Relaxed crystal structures

Cu2SiS3 (Cc), relaxed in PBE:
{"group": "Cc", "cell": {"a": 6.36, "b": 11.19, "c": 6.353, "beta": 108.34}, "sites": [["Si", "4a", 0, 0.0847, 0], ["Cu", "4a", -0.0243, 0.413, -0.0214], ["Cu", "4a", -0.021, 0.7551, -0.0237], ["S", "4a", 0.3504, 0.0846, 0.0967], ["S", "4a", 0.3647, 0.4241, 0.1243], ["S", "4a", 0.3609, 0.7389, 0.0975]]}

Cu5Si2S7 (C2), relaxed in PBE:
{"group": "C2", "cell": {"a": 11.479, "b": 5.322, "c": 8.387, "beta": 98.68}, "sites": [["Cu", "2a", 0, 0, 0], ["Cu", "4c", 0.2846, -0.0049, 0.8714], ["Cu", "4c", 0.5735, -0.0188, 0.713], ["Si", "4c", 0.858, -0.0515, 0.5758], ["S", "4c", 0.14, 0.2445, 0.9272], ["S", "4c", 0.4266, 0.235, 0.7801], ["S", "4c", 0.7214, 0.2226, 0.6362], ["S", "2b", 0, 0.1889, 0.5]]}

KCu2NbS4 (Ama2), relaxed in PBE:
{"group": "Ama2", "cell": {"a": 7.562, "b": 18.694, "c": 5.55}, "sites": [["K", "4b", 0.25, 0.3205, 0.25], ["Nb", "4b", 0.25, 0.1097, -0.004], ["Cu", "4a", 0, 0, 0.0141], ["Cu", "4b", 0.25, 0.1039, 0.4962], ["S", "8c", 0.0032, 0.1046, 0.2414], ["S", "4b", 0.25, 0.0058, 0.7616], ["S", "4b", 0.25, 0.2061, 0.7402]]}

CsCu2NbS4 (Ama2), relaxed in PBE:
{"group": "Ama2", "cell": {"a": 7.705, "b": 19.782, "c": 5.591}, "sites": [["Cs", "4b", 0.25, 0.3187, 0.25], ["Nb", "4b", 0.25, 0.103, 0.0068], ["Cu", "4a", 0, 0, 0.0211], ["Cu", "4b", 0.25, 0.0974, 0.5068], ["S", "8c", 0.0084, 0.0983, 0.2512], ["S", "4b", 0.25, 0.0049, 0.7748], ["S", "4b", 0.25, 0.1937, 0.7502]]}

CsCu2VS4 (Ama2), relaxed in PBE:
{"group": "Ama2", "cell": {"a": 7.622, "b": 19.405, "c": 5.451}, "sites": [["Cs", "4b", 0.25, 0.3167, 0.25], ["V", "4b", 0.25, 0.1007, -0.0013], ["Cu", "4a", 0, 0, 0.0102], ["Cu", "4b", 0.25, 0.0987, 0.4983], ["S", "8c", 0.0151, 0.1005, 0.2317], ["S", "4b", 0.25, 0.006, 0.7675], ["S", "4b", 0.25, 0.1907, 0.7628]]}

La2CuSbS5 (Ima2), relaxed in PBE:
{"group": "Ima2", "cell": {"a": 13.315, "b": 7.606, "c": 7.715}, "sites": [["La", "4a", 0, 0, 0], ["Cu", "4a", 0, 0.5, -0.0372], ["La", "4b", 0.25, 0.1372, 0.6139], ["Sb", "4b", 0.25, 0.8236, 0.2836], ["S", "4b", 0.25, -0.0113, -0.0003], ["S", "8c", 0.399, 0.6572, 0.1676], ["S", "8c", 0.3948, 0.3185, 0.8269]]}

NaCu3TiS4 (P-43m), relaxed in PBE:
{"group": "P-43m", "cell": {"a": 5.66}, "sites": [["Na", "1a", 0, 0, 0], ["Cu", "3c", 0, 0.5, 0.5], ["Ti", "1b", 0.5, 0.5, 0.5], ["S", "4e", 0.2694, 0.2694, 0.2694]]}

Cs2CuVS4 (Fddd), relaxed in PBE:
{"group": "Fddd", "origin": 2, "cell": {"a": 5.462, "b": 14.343, "c": 24.968}, "sites": [["V", "8a", 0.125, 0.125, 0.125], ["Cu", "8b", 0.625, 0.125, 0.125], ["Cs", "16g", 0.125, 0.125, 0.4494], ["S", "32h", 0.8936, 0.2136, 0.1748]]}
